Relaxed point defects in MgTa2O6 (P42/mnm)

Each is one defect in a periodic cell, named by the atoms that it adds and removes. Nearby atoms may have rearranged, and its site needn't be the most stable one. Unless it was free, the lattice is the bulk crystal's, which may come from another functional.

V in place of one Mg atom (Mg9O60Ta20V, atomic moments summing to 2.7 μB), loosely relaxed in HSE06:
90
Lattice="0 4.7241 9.1912 9.4482 -4.7241 0 4.7241 9.4482 0" pbc="T T T"
Mg 9.442 -0.004 0.004
O 10.911 6.202 0
Ta 7.074 -2.345 1.54
Ta 11.807 2.347 1.543
Ta 2.364 2.383 1.542
Ta 7.096 2.356 1.543
Ta 7.112 7.069 1.538
O 5.674 -0.949 1.616
O 10.406 -0.948 1.62
O 3.765 0.961 1.617
O 8.493 0.955 1.622
O 5.686 3.766 1.616
O 10.406 3.762 1.614
O 3.769 5.673 1.617
O 8.506 5.673 1.614
O 13.205 5.695 1.615
O 5.703 8.478 1.617
O 8.042 -1.406 2.98
Ta 4.714 0.012 3.049
O 1.404 1.409 2.965
O 6.13 1.406 2.976
O 10.853 1.405 2.983
O 3.32 3.319 2.983
O 8.046 3.319 2.977
Ta 4.737 4.721 3.046
O 6.138 6.124 2.974
O 10.856 6.13 2.975
O 3.32 8.043 2.964
O 8.047 8.038 2.979
Ta 4.729 9.446 3.024
Ta 9.446 -0.002 3.067
Ta 9.461 4.714 3.054
O 3.833 0.888 4.596
O 8.559 0.888 4.603
Mg 2.363 2.366 4.595
Mg 7.088 2.36 4.595
O 0.889 3.836 4.601
O 5.616 3.834 4.595
O 10.339 3.829 4.597
O 3.838 5.619 4.59
O 8.56 5.614 4.592
O 13.288 5.612 4.586
Mg 2.364 7.086 4.593
Mg 7.088 7.087 4.593
Mg 11.814 7.082 4.591
O 5.618 8.559 4.583
O 10.344 8.56 4.591
Ta 4.718 4.733 6.134
Ta 9.437 4.726 6.142
Ta 9.461 9.435 6.136
Ta 4.731 9.453 6.12
Ta 9.449 0 6.162
O 6.129 1.409 6.209
O 10.856 1.405 6.223
O 3.321 3.318 6.212
O 8.038 3.323 6.213
O 6.131 6.129 6.21
O 10.856 6.128 6.204
O 3.324 8.043 6.204
O 8.046 8.042 6.211
O 12.773 8.039 6.222
O 6.135 10.854 6.207
O 8.474 0.97 7.569
Ta 7.065 2.375 7.649
O 0.972 3.753 7.572
O 5.671 3.774 7.573
O 10.408 3.775 7.57
O 3.771 5.685 7.573
O 8.491 5.683 7.571
Ta 2.37 7.102 7.643
Ta 7.079 7.093 7.646
Ta 11.811 7.065 7.644
O 5.684 8.492 7.564
O 10.412 8.487 7.57
O 3.771 10.396 7.567
O 8.503 10.396 7.571
Ta 7.105 11.793 7.647
O 3.265 3.245 9.187
O 7.966 3.265 9.188
V 0.002 4.724 9.189
Mg 4.718 4.734 9.189
O 1.478 6.214 9.188
O 6.199 6.195 9.19
O 10.915 6.189 9.189
O 3.261 7.983 9.189
O 7.977 7.977 9.188
O 12.699 7.958 9.19
Mg 9.458 9.438 9.189
Mg 4.734 9.452 9.183
O 6.211 10.907 9.19

V in place of one Mg atom (Mg9O60Ta20V, charge -2, atomic moments summing to 2.7 μB), relaxed in HSE06:
90
Lattice="0 4.7241 9.1912 9.4482 -4.7241 0 4.7241 9.4482 0" pbc="T T T"
O 3.261 -1.481 0.009
O 7.969 -1.469 0.006
Mg 4.713 0.008 0.008
Mg 9.438 -0.008 0.01
O 1.471 1.489 0.006
O 6.187 1.472 0.007
O 10.905 1.461 0.005
O 7.979 3.246 0.008
O 12.695 3.229 0.008
O 3.26 3.257 0.009
Mg 4.728 4.725 0.005
Mg 9.453 4.71 0.007
O 6.196 6.186 0.009
O 10.904 6.199 0.005
V 4.721 9.445 0.008
Ta 7.061 -2.349 1.551
O 5.672 -0.936 1.621
O 10.403 -0.942 1.626
O 3.753 0.943 1.623
O 8.483 0.935 1.624
Ta 11.799 2.344 1.558
Ta 2.362 2.375 1.557
Ta 7.083 2.356 1.557
O 5.683 3.78 1.623
O 10.405 3.771 1.621
O 3.758 5.658 1.627
O 8.494 5.651 1.619
O 13.193 5.68 1.635
Ta 7.1 7.065 1.556
O 5.699 8.487 1.64
O 8.036 -1.42 2.99
O 1.394 1.421 2.98
O 6.122 1.421 2.988
O 10.839 1.414 2.995
O 3.32 3.301 2.996
O 8.047 3.299 2.987
O 6.133 6.134 2.99
O 10.843 6.144 2.986
O 3.316 8.026 2.977
O 8.05 8.017 2.987
Ta 4.719 9.448 3.04
Ta 4.709 0.003 3.06
Ta 9.434 -0.007 3.065
Ta 4.73 4.718 3.057
Ta 9.453 4.711 3.06
O 3.819 0.881 4.607
O 8.545 0.88 4.608
Mg 2.357 2.361 4.605
Mg 7.082 2.357 4.603
O 0.891 3.836 4.604
O 5.618 3.836 4.606
O 10.339 3.828 4.605
O 3.826 5.613 4.602
O 8.547 5.606 4.6
O 13.275 5.605 4.602
Mg 2.359 7.084 4.603
Mg 7.084 7.084 4.603
Mg 11.808 7.081 4.601
O 5.62 8.561 4.598
O 10.346 8.561 4.599
Ta 4.715 4.731 6.147
Ta 9.434 4.723 6.148
Ta 4.733 9.448 6.141
Ta 9.455 9.438 6.146
Ta 9.446 -0.006 6.165
O 6.114 1.425 6.218
O 10.849 1.416 6.229
O 3.323 3.298 6.22
O 8.032 3.306 6.217
O 6.119 6.143 6.219
O 10.845 6.14 6.211
O 3.326 8.028 6.21
O 8.043 8.021 6.218
O 12.772 8.02 6.227
O 6.13 10.862 6.216
O 8.467 0.954 7.566
O 0.974 3.762 7.571
O 5.671 3.79 7.587
O 10.408 3.783 7.58
O 3.76 5.671 7.585
O 8.482 5.662 7.583
Ta 2.366 7.098 7.647
Ta 11.804 7.065 7.648
O 5.682 8.506 7.582
O 10.413 8.5 7.582
O 3.762 10.382 7.58
O 8.493 10.379 7.585
Ta 7.065 2.375 7.65
Ta 7.083 7.085 7.652
Ta 7.105 11.792 7.655

V in place of one Mg atom (Mg9O60Ta20V, charge -1, atomic moments summing to 3.5 μB), relaxed in HSE06:
90
Lattice="0 4.7241 9.1912 9.4482 -4.7241 0 4.7241 9.4482 0" pbc="T T T"
Mg 9.442 -0.005 0
O 1.479 1.489 -0.001
O 3.264 3.261 0.003
O 7.981 3.253 0.001
Mg 9.46 4.714 0
O 6.204 6.189 0
O 10.912 6.202 0.003
Ta 7.063 -2.348 1.544
Ta 11.808 2.349 1.545
Ta 2.362 2.387 1.545
Ta 7.098 2.366 1.54
Ta 7.11 7.062 1.545
O 5.674 -0.942 1.613
O 10.406 -0.943 1.617
O 8.491 0.945 1.617
O 3.764 0.953 1.615
O 5.687 3.775 1.615
O 10.408 3.769 1.614
O 3.764 5.668 1.62
O 8.503 5.666 1.612
O 13.204 5.693 1.624
O 5.703 8.482 1.627
O 8.038 -1.41 2.979
Ta 4.71 0.022 3.049
O 1.404 1.413 2.97
O 6.126 1.411 2.978
O 10.846 1.411 2.982
O 3.321 3.309 2.984
O 8.049 3.307 2.976
Ta 4.738 4.718 3.046
O 6.144 6.133 2.974
O 10.856 6.139 2.976
O 3.322 8.039 2.966
O 8.055 8.034 2.978
Ta 4.729 9.449 3.031
Ta 9.438 0.001 3.059
Ta 9.463 4.709 3.058
O 3.827 0.885 4.596
O 8.554 0.89 4.601
Mg 2.36 2.365 4.595
Mg 7.085 2.361 4.595
O 0.892 3.841 4.598
O 5.619 3.837 4.597
O 10.34 3.825 4.594
O 3.836 5.622 4.593
O 8.557 5.611 4.59
O 13.284 5.607 4.589
Mg 2.364 7.086 4.593
Mg 7.092 7.087 4.592
Mg 11.817 7.082 4.592
O 5.623 8.558 4.586
O 10.349 8.563 4.591
Ta 4.713 4.738 6.129
Ta 9.439 4.73 6.142
Ta 4.74 9.447 6.128
Ta 9.466 9.426 6.138
Ta 9.448 -0.002 6.156
O 6.121 1.414 6.209
O 10.854 1.409 6.221
O 3.32 3.309 6.211
O 8.033 3.315 6.213
O 6.128 6.141 6.211
O 10.856 6.139 6.203
O 3.331 8.037 6.205
O 8.051 8.037 6.209
O 12.772 8.034 6.217
O 6.139 10.858 6.208
O 8.473 0.965 7.56
Ta 7.067 2.385 7.642
O 0.973 3.755 7.563
O 5.674 3.782 7.575
O 10.412 3.78 7.568
O 3.769 5.679 7.574
O 8.489 5.673 7.572
Ta 2.369 7.099 7.641
Ta 7.078 7.082 7.647
Ta 11.814 7.06 7.641
O 5.685 8.503 7.57
O 10.412 8.494 7.573
O 3.771 10.391 7.57
O 8.502 10.39 7.574
Ta 7.113 11.796 7.643
O 3.264 3.246 9.184
O 7.973 3.258 9.187
V 0.002 4.724 9.189
Mg 4.717 4.734 9.187
O 6.196 6.195 9.186
O 10.913 6.187 9.184
O 12.697 7.959 9.188
Mg 4.734 9.453 9.187

V in place of one Mg atom (Mg9O60Ta20V, charge -3, atomic moments summing to 1.9 μB), loosely relaxed in HSE06:
90
Lattice="0 4.7241 9.1912 9.4482 -4.7241 0 4.7241 9.4482 0" pbc="T T T"
Mg 9.442 -0.005 -0.001
O 3.269 3.26 0.004
O 7.986 3.251 0.002
Mg 9.455 4.717 0
O 10.908 6.201 0.001
Ta 7.061 -2.35 1.544
Ta 2.366 2.385 1.549
Ta 7.093 2.363 1.541
Ta 7.107 7.065 1.546
O 5.675 -0.93 1.613
O 10.409 -0.933 1.614
O 3.761 0.94 1.611
O 8.487 0.932 1.614
Ta 11.801 2.343 1.55
O 5.691 3.787 1.613
O 10.409 3.78 1.61
O 3.761 5.655 1.617
O 8.497 5.651 1.612
O 13.198 5.679 1.629
O 5.704 8.492 1.633
O 8.039 -1.423 2.981
Ta 4.714 0.013 3.046
O 1.401 1.427 2.975
O 6.124 1.426 2.981
O 10.843 1.425 2.988
O 3.327 3.296 2.987
O 8.052 3.293 2.977
Ta 4.734 4.718 3.044
O 6.14 6.145 2.978
O 10.854 6.152 2.981
O 3.324 8.025 2.967
O 8.054 8.021 2.981
Ta 4.726 9.448 3.04
Ta 9.438 -0.003 3.051
Ta 9.458 4.712 3.051
O 3.823 0.882 4.596
O 8.549 0.887 4.599
Mg 2.362 2.364 4.595
Mg 7.086 2.363 4.594
O 0.9 3.842 4.595
O 5.625 3.84 4.597
O 10.345 3.83 4.593
O 3.832 5.619 4.594
O 8.552 5.607 4.59
O 13.276 5.606 4.592
Mg 2.364 7.086 4.593
Mg 7.091 7.085 4.593
Mg 11.814 7.084 4.593
O 5.629 8.56 4.588
O 10.353 8.566 4.591
Ta 9.451 0 6.147
Ta 4.718 4.736 6.136
Ta 9.443 4.73 6.143
Ta 9.463 9.435 6.142
Ta 4.739 9.45 6.135
O 6.122 1.426 6.207
O 10.852 1.423 6.22
O 3.322 3.297 6.206
O 8.037 3.302 6.209
O 6.125 6.155 6.21
O 10.849 6.151 6.2
O 3.334 8.023 6.199
O 8.052 8.021 6.206
O 12.775 8.02 6.213
O 6.138 10.87 6.206
O 8.472 0.956 7.555
Ta 7.069 2.383 7.641
O 0.978 3.769 7.558
O 5.68 3.797 7.574
O 10.415 3.792 7.571
O 3.767 5.668 7.577
O 8.485 5.66 7.574
Ta 2.376 7.105 7.636
Ta 7.084 7.084 7.646
Ta 11.811 7.063 7.638
O 5.69 8.516 7.573
O 10.415 8.508 7.576
O 3.768 10.381 7.572
O 8.501 10.378 7.574
Ta 7.115 11.798 7.643
O 3.268 3.247 9.186
O 7.978 3.257 9.189
V 0.002 4.724 9.189
Mg 4.721 4.731 9.187
O 1.48 6.22 9.19
O 6.191 6.196 9.186
O 10.908 6.188 9.183
O 12.697 7.951 9.189
Mg 4.735 9.452 9.188
O 6.198 10.915 9.189

Fe in place of one Mg atom (FeMg9O60Ta20, atomic moments summing to 3.9 μB), loosely relaxed in r2SCAN:
90
Lattice="0 4.7241 9.1912 9.4482 -4.7241 0 4.7241 9.4482 0" pbc="T T T"
Mg 9.444 0.002 0.009
Mg 9.464 4.71 0
Ta 7.065 -2.336 1.541
Ta 7.101 2.349 1.543
Ta 11.816 2.349 1.547
Ta 2.353 2.382 1.548
Ta 7.119 7.061 1.54
O 10.399 -0.95 1.608
O 5.668 -0.938 1.604
O 3.763 0.958 1.605
O 8.5 0.957 1.611
O 5.679 3.765 1.603
O 10.412 3.765 1.607
O 3.778 5.674 1.603
O 8.511 5.662 1.605
O 13.198 5.702 1.625
O 5.707 8.469 1.627
O 8.036 -1.398 2.987
O 1.406 1.406 2.981
O 6.131 1.41 2.984
O 10.863 1.405 2.984
O 3.314 3.315 2.987
O 8.042 3.318 2.987
Ta 4.745 4.716 3.044
O 6.145 6.12 2.986
O 10.853 6.136 2.984
O 3.32 8.04 2.98
O 8.051 8.033 2.988
Ta 4.728 9.444 3.014
Ta 4.706 0.017 3.053
Ta 9.446 -0.003 3.086
Ta 9.468 4.709 3.062
O 3.825 0.896 4.599
O 8.555 0.901 4.598
Mg 2.362 2.364 4.598
Mg 7.088 2.36 4.596
O 0.898 3.825 4.597
O 5.619 3.825 4.594
O 10.35 3.822 4.6
O 3.826 5.626 4.587
O 8.558 5.622 4.593
O 13.278 5.623 4.59
Mg 2.364 7.086 4.593
Mg 7.088 7.087 4.592
Mg 11.815 7.084 4.589
O 5.622 8.547 4.589
O 10.352 8.552 4.588
Ta 4.711 4.739 6.126
Ta 9.43 4.732 6.144
Ta 9.469 9.429 6.133
Ta 4.731 9.453 6.101
Ta 9.45 0.002 6.173
O 6.125 1.414 6.2
O 10.857 1.407 6.207
O 3.324 3.312 6.203
O 8.032 3.328 6.201
O 6.135 6.129 6.2
O 10.862 6.132 6.2
O 3.314 8.043 6.203
O 8.046 8.038 6.203
O 12.77 8.041 6.207
O 6.141 10.846 6.2
O 8.47 0.979 7.559
Ta 7.058 2.385 7.647
O 0.979 3.746 7.562
O 5.666 3.785 7.582
O 10.398 3.774 7.584
O 3.765 5.683 7.581
O 8.498 5.683 7.584
Ta 2.361 7.1 7.639
Ta 7.074 7.1 7.646
Ta 11.821 7.066 7.638
O 5.676 8.491 7.576
O 10.414 8.49 7.582
O 3.777 10.398 7.579
O 8.508 10.385 7.583
Ta 7.114 11.785 7.646
O 3.275 3.246 9.188
O 7.97 3.272 9.188
Fe 0.002 4.724 9.189
Mg 4.713 4.737 9.187
O 1.448 6.181 9.189
O 6.19 6.189 9.19
O 10.922 6.19 9.189
O 3.255 7.982 9.189
O 7.986 7.983 9.189
O 12.728 7.991 9.189
Mg 4.732 9.446 9.178
O 6.206 10.9 9.19
O 10.902 10.925 9.19

Fe in place of one Mg atom (FeMg9O60Ta20, charge +2, atomic moments summing to 3.9 μB), loosely relaxed in r2SCAN:
90
Lattice="0 4.7241 9.1912 9.4482 -4.7241 0 4.7241 9.4482 0" pbc="T T T"
Mg 4.729 4.731 0.001
Mg 9.459 4.71 0.002
O 10.901 6.191 0.002
O 13.288 5.616 1.418
O 5.62 8.564 1.411
Ta 7.045 -2.323 1.529
Ta 11.803 2.338 1.545
Ta 2.384 2.382 1.546
Ta 7.083 2.373 1.54
Ta 7.134 7.046 1.527
O 5.676 -0.958 1.616
O 10.416 -0.938 1.617
O 8.49 0.945 1.631
O 3.785 0.974 1.595
O 10.393 3.746 1.601
O 5.684 3.777 1.615
O 3.756 5.66 1.609
O 8.502 5.685 1.611
O 8.084 -1.465 2.969
Ta 9.453 0 3.03
O 1.403 1.397 2.954
O 6.13 1.408 2.987
O 10.857 1.401 3.01
O 3.313 3.32 3.007
O 8.045 3.312 2.989
Ta 4.726 4.721 3.049
O 10.913 6.082 2.953
O 6.094 6.189 2.957
O 3.336 8.053 2.95
O 7.986 8.093 2.955
Ta 4.7 0.047 3.059
Ta 9.473 4.683 3.065
Ta 4.731 9.448 3.081
O 13.283 5.623 4.549
O 3.841 0.913 4.61
O 8.544 0.882 4.628
Mg 2.36 2.366 4.605
Mg 7.082 2.363 4.603
O 0.894 3.825 4.638
O 5.617 3.834 4.602
O 10.352 3.813 4.593
O 3.824 5.635 4.594
O 8.56 5.614 4.585
Mg 2.364 7.086 4.593
Mg 7.095 7.084 4.584
Mg 11.817 7.081 4.582
O 10.336 8.534 4.577
O 5.633 8.566 4.559
Ta 9.447 -0.002 6.106
Ta 9.449 4.726 6.139
Ta 4.704 4.764 6.122
Ta 9.476 9.4 6.127
O 6.19 1.355 6.232
O 10.841 1.395 6.237
O 8.083 3.259 6.23
O 3.264 3.365 6.234
O 6.132 6.135 6.198
O 10.863 6.128 6.18
O 3.319 8.047 6.177
O 8.047 8.04 6.2
O 12.774 8.05 6.233
Ta 4.723 9.449 6.157
O 6.093 10.913 6.218
O 5.674 3.762 7.576
O 10.421 3.787 7.578
O 3.784 5.702 7.586
O 8.493 5.671 7.572
Ta 2.374 7.11 7.641
Ta 7.092 7.075 7.647
Ta 11.792 7.066 7.641
O 5.687 8.503 7.556
O 10.392 8.474 7.592
O 3.761 10.386 7.57
O 8.501 10.406 7.571
Ta 7.043 2.401 7.66
Ta 7.133 11.771 7.658
O 8.557 0.883 7.776
O 0.889 3.832 7.769
O 3.276 3.256 9.185
O 7.978 3.271 9.189
Fe 0.002 4.724 9.189
Mg 4.718 4.738 9.185
Mg 9.447 4.717 9.186
O 1.472 6.209 9.19
O 6.194 6.19 9.189
O 10.91 6.18 9.188
O 3.266 7.992 9.19
O 7.983 7.983 9.189
O 12.705 7.963 9.188
O 6.198 10.9 9.188

Fe in place of one Mg atom (FeMg9O60Ta20, charge +4, atomic moments summing to 3.8 μB), loosely relaxed in r2SCAN:
90
Lattice="0 4.7241 9.1912 9.4482 -4.7241 0 4.7241 9.4482 0" pbc="T T T"
O 1.365 1.382 0
O 3.208 3.206 0.003
Mg 4.718 4.718 0.008
Mg 9.461 4.707 0.002
O 6.195 6.178 0.001
O 13.295 5.601 1.394
O 5.612 8.575 1.393
Ta 7.036 -2.315 1.517
Ta 7.078 2.38 1.534
Ta 7.143 7.043 1.525
O 5.676 -0.958 1.615
O 10.414 -0.94 1.602
O 3.764 0.962 1.592
O 8.497 0.951 1.625
Ta 11.814 2.348 1.574
Ta 2.379 2.372 1.587
O 5.674 3.773 1.613
O 10.413 3.756 1.597
O 3.758 5.662 1.597
O 8.503 5.686 1.614
O 10.921 6.079 2.943
O 8.096 -1.471 2.962
Ta 9.443 -0.008 3.011
O 1.387 1.396 2.97
O 6.123 1.406 2.977
O 10.869 1.408 2.991
O 3.3 3.313 2.996
O 8.051 3.315 2.983
O 6.084 6.194 2.959
O 3.349 8.053 2.96
O 7.977 8.097 2.955
Ta 4.699 0.043 3.065
Ta 4.737 4.738 3.052
Ta 9.48 4.684 3.066
Ta 4.731 9.447 3.113
O 3.843 0.917 4.613
O 8.543 0.883 4.617
Mg 2.366 2.371 4.623
Mg 7.077 2.364 4.597
O 0.904 3.831 4.631
O 5.609 3.833 4.597
O 10.362 3.818 4.596
O 3.814 5.629 4.59
O 8.568 5.615 4.589
O 13.273 5.615 4.555
Mg 2.363 7.085 4.592
Mg 7.101 7.084 4.59
Mg 11.811 7.077 4.565
O 10.333 8.531 4.574
O 5.634 8.564 4.571
Ta 9.449 -0.003 6.075
Ta 9.441 4.713 6.136
Ta 4.697 4.763 6.121
Ta 9.477 9.405 6.122
O 6.2 1.35 6.233
O 10.827 1.394 6.226
O 8.092 3.255 6.229
O 3.256 3.368 6.243
O 6.125 6.133 6.203
O 10.876 6.134 6.192
O 3.307 8.039 6.194
O 8.054 8.042 6.21
O 12.789 8.05 6.217
Ta 4.733 9.459 6.177
O 6.081 10.919 6.225
O 5.673 3.761 7.573
O 10.418 3.784 7.59
O 3.764 5.692 7.59
O 8.502 5.675 7.574
Ta 2.364 7.102 7.608
Ta 11.798 7.079 7.604
O 5.678 8.496 7.562
O 10.412 8.485 7.595
O 3.762 10.387 7.586
O 8.501 10.406 7.572
Ta 7.035 2.405 7.662
Ta 7.098 7.069 7.653
Ta 7.141 11.764 7.671
O 8.565 0.873 7.795
O 0.882 3.847 7.792
O 3.276 3.256 9.189
O 7.982 3.27 9.186
Fe 0.005 4.728 9.19
Mg 4.716 4.742 9.185
Mg 9.459 4.729 9.179
O 6.194 6.187 9.189
O 10.966 6.239 9.184
O 7.982 7.986 9.189
O 12.808 8.062 9.187
O 10.902 10.916 9.189

Fe in place of one Mg atom (FeMg9O60Ta20, charge -2, atomic moments summing to 2.3 μB), loosely relaxed in r2SCAN:
90
Lattice="0 4.7241 9.1912 9.4482 -4.7241 0 4.7241 9.4482 0" pbc="T T T"
Fe 0.002 0 0.002
Mg 9.436 0.001 0.016
O 3.268 3.271 0.002
O 7.989 3.257 0
O 10.891 6.207 0.002
Ta 7.063 -2.339 1.542
Ta 11.804 2.339 1.546
Ta 7.103 2.356 1.548
Ta 7.114 7.063 1.539
O 5.661 -0.923 1.605
O 10.397 -0.946 1.614
O 8.499 0.949 1.617
O 3.762 0.955 1.604
Ta 2.354 2.39 1.551
O 5.68 3.774 1.6
O 10.409 3.767 1.605
O 8.515 5.648 1.606
O 3.777 5.666 1.6
O 13.188 5.709 1.616
O 5.713 8.466 1.613
O 8.029 -1.397 2.993
Ta 4.708 0.014 3.049
O 1.41 1.412 2.98
O 6.127 1.421 2.989
O 10.859 1.407 2.993
O 3.316 3.311 2.993
O 8.042 3.307 2.99
Ta 4.741 4.719 3.042
O 6.15 6.124 2.987
O 10.852 6.147 2.992
O 3.319 8.031 2.972
O 8.054 8.025 2.992
Ta 4.724 9.445 2.984
Ta 9.437 -0.002 3.1
Ta 9.466 4.716 3.057
O 3.82 0.894 4.602
O 8.554 0.904 4.611
Mg 2.357 2.362 4.596
Mg 7.089 2.36 4.598
O 0.899 3.826 4.608
O 5.624 3.828 4.595
O 10.351 3.819 4.602
O 3.826 5.629 4.585
O 8.553 5.619 4.591
O 13.277 5.622 4.58
Mg 2.364 7.086 4.593
Mg 7.087 7.087 4.589
Mg 11.82 7.085 4.591
O 5.623 8.543 4.576
O 10.356 8.554 4.585
Ta 4.712 4.731 6.131
Ta 9.434 4.73 6.146
Ta 9.467 9.433 6.138
Ta 4.739 9.451 6.086
Ta 9.454 0.002 6.201
O 6.123 1.422 6.195
O 10.858 1.417 6.215
O 3.324 3.301 6.195
O 8.027 3.323 6.2
O 6.135 6.141 6.197
O 10.861 6.136 6.194
O 3.318 8.04 6.194
O 8.049 8.026 6.198
O 12.767 8.035 6.207
O 6.147 10.845 6.194
O 8.465 0.981 7.574
Ta 7.064 2.382 7.648
O 0.988 3.74 7.572
O 5.663 3.799 7.581
O 10.4 3.781 7.587
O 3.768 5.681 7.582
O 8.497 5.674 7.587
Ta 2.373 7.109 7.641
Ta 7.073 7.093 7.64
Ta 11.823 7.058 7.636
O 5.678 8.498 7.57
O 10.415 8.493 7.583
O 3.78 10.394 7.573
O 8.515 10.371 7.582
Ta 7.114 11.788 7.644
O 3.286 3.24 9.184
O 7.964 3.284 9.188
Mg 4.715 4.736 9.188
O 1.465 6.208 9.189
O 6.187 6.191 9.187
O 10.909 6.177 9.185
O 12.712 7.964 9.19
Mg 4.74 9.447 9.171
Mg 9.462 9.435 9.19
O 6.213 10.888 9.189

Fe in place of one Mg atom (FeMg9O60Ta20, charge -4, atomic moments summing to 3.9 μB), loosely relaxed in r2SCAN:
90
Lattice="0 4.7241 9.1912 9.4482 -4.7241 0 4.7241 9.4482 0" pbc="T T T"
Mg 9.438 0.004 0.014
O 3.273 3.271 0.006
Fe 4.731 9.448 0.125
Ta 7.044 -2.322 1.546
Ta 11.807 2.339 1.548
Ta 2.349 2.383 1.549
Ta 7.095 2.356 1.547
Ta 7.125 7.042 1.54
O 5.658 -0.896 1.591
O 10.392 -0.934 1.613
O 3.747 0.936 1.601
O 8.492 0.935 1.614
O 5.684 3.784 1.591
O 10.42 3.779 1.605
O 8.518 5.618 1.592
O 3.778 5.654 1.595
O 13.147 5.723 1.619
O 5.755 8.45 1.623
O 8.017 -1.399 2.998
Ta 4.698 0.015 3.049
O 1.401 1.432 2.993
O 6.12 1.436 2.99
O 10.856 1.421 2.997
O 3.322 3.297 2.989
O 8.049 3.291 2.989
Ta 4.739 4.715 3.038
O 6.162 6.121 2.991
O 10.829 6.174 2.997
O 3.326 8.017 2.98
O 8.076 7.996 2.994
Ta 4.723 9.447 2.951
Ta 9.437 -0.002 3.09
Ta 9.468 4.711 3.058
O 3.809 0.891 4.601
O 8.548 0.903 4.616
Mg 2.356 2.365 4.593
Mg 7.09 2.361 4.597
O 0.904 3.832 4.61
O 5.63 3.827 4.592
O 10.362 3.823 4.602
O 3.823 5.622 4.584
O 8.544 5.606 4.594
O 13.264 5.62 4.578
Mg 2.369 7.084 4.593
Mg 7.086 7.087 4.586
Mg 11.817 7.085 4.591
O 5.636 8.548 4.574
O 10.363 8.567 4.589
Ta 4.72 4.729 6.134
Ta 4.734 9.449 6.071
Ta 9.468 9.435 6.146
Ta 9.454 0.006 6.2
O 6.117 1.435 6.193
O 10.854 1.43 6.212
O 3.326 3.29 6.19
O 8.035 3.307 6.197
Ta 9.441 4.735 6.154
O 6.131 6.155 6.194
O 10.855 6.153 6.191
O 3.325 8.025 6.186
O 8.055 8.011 6.19
O 12.772 8.022 6.201
O 6.138 10.863 6.19
O 8.464 0.963 7.576
Ta 7.075 2.376 7.642
O 0.99 3.765 7.58
O 5.675 3.809 7.582
O 10.406 3.797 7.592
O 3.767 5.668 7.582
O 8.491 5.664 7.591
Ta 2.373 7.104 7.64
Ta 7.075 7.098 7.637
Ta 11.833 7.063 7.636
O 5.683 8.515 7.565
O 10.419 8.509 7.588
O 3.777 10.377 7.571
O 8.503 10.365 7.582
Ta 7.103 11.799 7.635
O 3.296 3.23 9.181
O 7.968 3.283 9.189
Mg 4.712 4.739 9.183
O 1.468 6.208 9.182
O 6.179 6.195 9.182
O 10.903 6.178 9.187
O 7.994 7.979 9.188
O 12.714 7.959 9.19
Mg 4.737 9.445 9.164
Mg 9.465 9.432 9.189
O 6.207 10.889 9.184
O 10.88 10.941 9.189

Fe in place of one Mg atom (FeMg9O60Ta20, charge -1, atomic moments summing to 3.1 μB), loosely relaxed in r2SCAN:
90
Lattice="0 4.7241 9.1912 9.4482 -4.7241 0 4.7241 9.4482 0" pbc="T T T"
Mg 9.436 0.002 0.019
O 12.714 3.237 0
O 10.891 6.208 0
Ta 7.065 -2.332 1.541
Ta 7.105 2.342 1.546
Ta 11.808 2.338 1.546
Ta 2.353 2.393 1.547
Ta 7.122 7.065 1.534
O 5.664 -0.925 1.606
O 10.4 -0.948 1.614
O 3.757 0.958 1.605
O 8.497 0.954 1.618
O 5.682 3.768 1.601
O 10.414 3.764 1.605
O 3.778 5.67 1.599
O 8.515 5.65 1.605
O 13.184 5.709 1.61
O 5.718 8.461 1.614
O 8.035 -1.395 2.993
O 1.406 1.413 2.975
O 6.128 1.42 2.988
O 10.859 1.403 2.991
O 3.319 3.319 2.992
O 8.044 3.314 2.99
Ta 4.749 4.718 3.041
O 6.147 6.118 2.987
O 10.847 6.143 2.991
O 3.318 8.033 2.973
O 8.055 8.023 2.992
Ta 4.724 9.446 2.976
Ta 4.706 0.014 3.051
Ta 9.443 -0.006 3.114
Ta 9.465 4.715 3.057
O 3.821 0.894 4.602
O 8.554 0.902 4.611
Mg 2.361 2.362 4.595
Mg 7.091 2.36 4.598
O 0.9 3.822 4.607
O 5.622 3.829 4.594
O 10.35 3.822 4.603
O 3.826 5.625 4.584
O 8.554 5.619 4.593
O 13.276 5.625 4.58
Mg 2.364 7.086 4.593
Mg 7.085 7.087 4.589
Mg 11.816 7.085 4.591
O 5.623 8.546 4.576
O 10.356 8.554 4.586
Ta 4.712 4.733 6.13
Ta 9.427 4.73 6.147
Ta 9.47 9.434 6.136
Ta 4.733 9.454 6.073
Ta 9.453 0.002 6.211
O 6.121 1.425 6.195
O 10.858 1.415 6.214
O 3.33 3.305 6.196
O 8.03 3.33 6.2
O 6.133 6.134 6.197
O 10.858 6.129 6.195
O 3.318 8.045 6.196
O 8.049 8.028 6.199
O 12.771 8.035 6.212
O 6.142 10.843 6.194
O 8.458 0.987 7.572
O 0.993 3.739 7.576
O 5.661 3.797 7.582
O 10.399 3.777 7.588
O 3.763 5.684 7.582
O 8.494 5.68 7.586
Ta 2.369 7.111 7.641
Ta 7.071 7.106 7.642
Ta 11.823 7.055 7.64
O 5.68 8.494 7.569
O 10.42 8.49 7.582
O 3.776 10.396 7.573
O 8.513 10.373 7.581
Ta 7.112 11.78 7.646
Ta 7.055 2.382 7.653
O 3.286 3.239 9.187
O 7.962 3.284 9.19
Fe 0.002 4.724 9.189
Mg 4.714 4.74 9.189
O 1.462 6.211 9.187
O 6.187 6.192 9.19
O 10.91 6.178 9.19
O 3.267 7.994 9.189
O 7.99 7.98 9.188
Mg 4.74 9.446 9.168
Mg 9.463 9.432 9.189
O 6.214 10.888 9.188
